Relaxed surfaces of InZr3 (Pmma)

Miller indices refer to the conventional cell with roughly a = 4.5 Å, b = 4.5 Å, c = 26.9 Å. A slab's termination, or an adsorbate's site, needn't be the most stable one. Unless it was free, the lattice is the bulk crystal's, which may come from another functional.

A (001) slab with H added as an adsorbate (HIn12Zr36), relaxed in r2SCAN with the first 40 atoms held:
49
Lattice="4.4369 4.4739 0 -4.4369 4.4739 0 0 0 39.8397" pbc="T T F"
In 0 3.355 6.301
In 0 7.829 6.301
Zr -2.218 5.592 6.351
Zr 2.218 5.592 6.351
Zr 0 1.118 8.5
Zr -2.218 3.355 8.503
Zr 2.218 3.355 8.503
Zr 0 5.592 8.5
In 0 3.355 10.757
Zr -2.218 5.592 10.791
Zr 2.218 5.592 10.791
In 0 7.829 10.757
Zr 0 1.118 12.988
Zr -2.218 3.355 12.985
Zr 2.218 3.355 12.985
Zr 0 5.592 12.988
Zr -2.218 5.592 15.217
Zr 2.218 5.592 15.217
In 0 3.355 15.251
In 0 7.829 15.251
Zr 0 1.118 17.515
Zr -2.218 3.355 17.51
Zr 2.218 3.355 17.51
Zr 0 5.592 17.515
Zr 0 3.355 19.825
Zr -2.218 5.592 19.829
Zr 2.218 5.592 19.829
Zr 0 7.829 19.825
In 0 1.118 22.089
Zr -2.218 3.355 22.123
Zr 2.218 3.355 22.123
In 0 5.592 22.089
Zr 0 3.355 24.352
Zr -2.218 5.592 24.355
Zr 2.218 5.592 24.355
Zr 0 7.829 24.352
Zr -2.218 3.355 26.549
Zr 2.218 3.355 26.549
In 0 1.118 26.583
In 0 5.592 26.583
Zr -2.218 5.592 28.847
Zr 2.218 5.592 28.847
Zr 0 7.829 28.775
Zr 0 3.355 28.867
H 0 3.355 30.94
Zr -2.08 3.355 31.018
Zr 2.08 3.355 31.018
In 0 0.921 31.097
In 0 5.79 31.097

A (001) slab with H added as an adsorbate (HIn12Zr36), relaxed in r2SCAN with the first 40 atoms held:
49
Lattice="4.4369 4.4739 0 -4.4369 4.4739 0 0 0 39.8397" pbc="T T F"
In 0 3.355 6.301
In 0 7.829 6.301
Zr -2.218 5.592 6.351
Zr 2.218 5.592 6.351
Zr 0 1.118 8.5
Zr -2.218 3.355 8.503
Zr 2.218 3.355 8.503
Zr 0 5.592 8.5
In 0 3.355 10.757
Zr -2.218 5.592 10.791
Zr 2.218 5.592 10.791
In 0 7.829 10.757
Zr 0 1.118 12.988
Zr -2.218 3.355 12.985
Zr 2.218 3.355 12.985
Zr 0 5.592 12.988
Zr -2.218 5.592 15.217
Zr 2.218 5.592 15.217
In 0 3.355 15.251
In 0 7.829 15.251
Zr 0 1.118 17.515
Zr -2.218 3.355 17.51
Zr 2.218 3.355 17.51
Zr 0 5.592 17.515
Zr 0 3.355 19.825
Zr -2.218 5.592 19.829
Zr 2.218 5.592 19.829
Zr 0 7.829 19.825
In 0 1.118 22.089
Zr -2.218 3.355 22.123
Zr 2.218 3.355 22.123
In 0 5.592 22.089
Zr 0 3.355 24.352
Zr -2.218 5.592 24.355
Zr 2.218 5.592 24.355
Zr 0 7.829 24.352
Zr -2.218 3.355 26.549
Zr 2.218 3.355 26.549
In 0 1.118 26.583
In 0 5.592 26.583
Zr 0 3.378 28.765
Zr 0 7.806 28.783
Zr -2.232 5.578 28.876
Zr 2.232 5.578 28.876
In 0 1.384 31.022
Zr -2.601 3.376 31.144
Zr 2.601 3.376 31.144
In 0 5.418 31.077
H 0 8.388 32.039

A (001) slab with H added as an adsorbate (HIn12Zr36), relaxed in r2SCAN with the first 40 atoms held:
49
Lattice="4.4369 4.4739 0 -4.4369 4.4739 0 0 0 39.8397" pbc="T T F"
In 0 3.355 6.301
In 0 7.829 6.301
Zr -2.218 5.592 6.351
Zr 2.218 5.592 6.351
Zr 0 1.118 8.5
Zr -2.218 3.355 8.503
Zr 2.218 3.355 8.503
Zr 0 5.592 8.5
In 0 3.355 10.757
Zr -2.218 5.592 10.791
Zr 2.218 5.592 10.791
In 0 7.829 10.757
Zr 0 1.118 12.988
Zr -2.218 3.355 12.985
Zr 2.218 3.355 12.985
Zr 0 5.592 12.988
Zr -2.218 5.592 15.217
Zr 2.218 5.592 15.217
In 0 3.355 15.251
In 0 7.829 15.251
Zr 0 1.118 17.515
Zr -2.218 3.355 17.51
Zr 2.218 3.355 17.51
Zr 0 5.592 17.515
Zr 0 3.355 19.825
Zr -2.218 5.592 19.829
Zr 2.218 5.592 19.829
Zr 0 7.829 19.825
In 0 1.118 22.089
Zr -2.218 3.355 22.123
Zr 2.218 3.355 22.123
In 0 5.592 22.089
Zr 0 3.355 24.352
Zr -2.218 5.592 24.355
Zr 2.218 5.592 24.355
Zr 0 7.829 24.352
Zr -2.218 3.355 26.549
Zr 2.218 3.355 26.549
In 0 1.118 26.583
In 0 5.592 26.583
Zr 0.016 3.368 28.831
Zr -2.204 5.603 28.829
Zr 2.217 5.552 28.819
Zr -0.045 7.83 28.822
Zr -2.238 3.328 30.857
In 0.046 1.161 30.989
In 0.005 5.603 31.051
Zr 2.336 3.483 31.179
H 3.522 4.648 32.356

A (001) slab with H added as an adsorbate (HIn12Zr36), relaxed in r2SCAN with the first 40 atoms held:
49
Lattice="4.4369 4.4739 0 -4.4369 4.4739 0 0 0 39.8397" pbc="T T F"
In 0 3.355 6.301
In 0 7.829 6.301
Zr -2.218 5.592 6.351
Zr 2.218 5.592 6.351
Zr 0 1.118 8.5
Zr -2.218 3.355 8.503
Zr 2.218 3.355 8.503
Zr 0 5.592 8.5
In 0 3.355 10.757
Zr -2.218 5.592 10.791
Zr 2.218 5.592 10.791
In 0 7.829 10.757
Zr 0 1.118 12.988
Zr -2.218 3.355 12.985
Zr 2.218 3.355 12.985
Zr 0 5.592 12.988
Zr -2.218 5.592 15.217
Zr 2.218 5.592 15.217
In 0 3.355 15.251
In 0 7.829 15.251
Zr 0 1.118 17.515
Zr -2.218 3.355 17.51
Zr 2.218 3.355 17.51
Zr 0 5.592 17.515
Zr 0 3.355 19.825
Zr -2.218 5.592 19.829
Zr 2.218 5.592 19.829
Zr 0 7.829 19.825
In 0 1.118 22.089
Zr -2.218 3.355 22.123
Zr 2.218 3.355 22.123
In 0 5.592 22.089
Zr 0 3.355 24.352
Zr -2.218 5.592 24.355
Zr 2.218 5.592 24.355
Zr 0 7.829 24.352
Zr -2.218 3.355 26.549
Zr 2.218 3.355 26.549
In 0 1.118 26.583
In 0 5.592 26.583
Zr 0 3.352 28.828
Zr -2.222 5.592 28.824
Zr 2.222 5.592 28.824
Zr 0 7.832 28.828
In 0 1.118 31.006
Zr -2.218 3.355 30.958
Zr 2.218 3.355 30.958
In 0 5.592 31.02
H 0 1.118 32.775
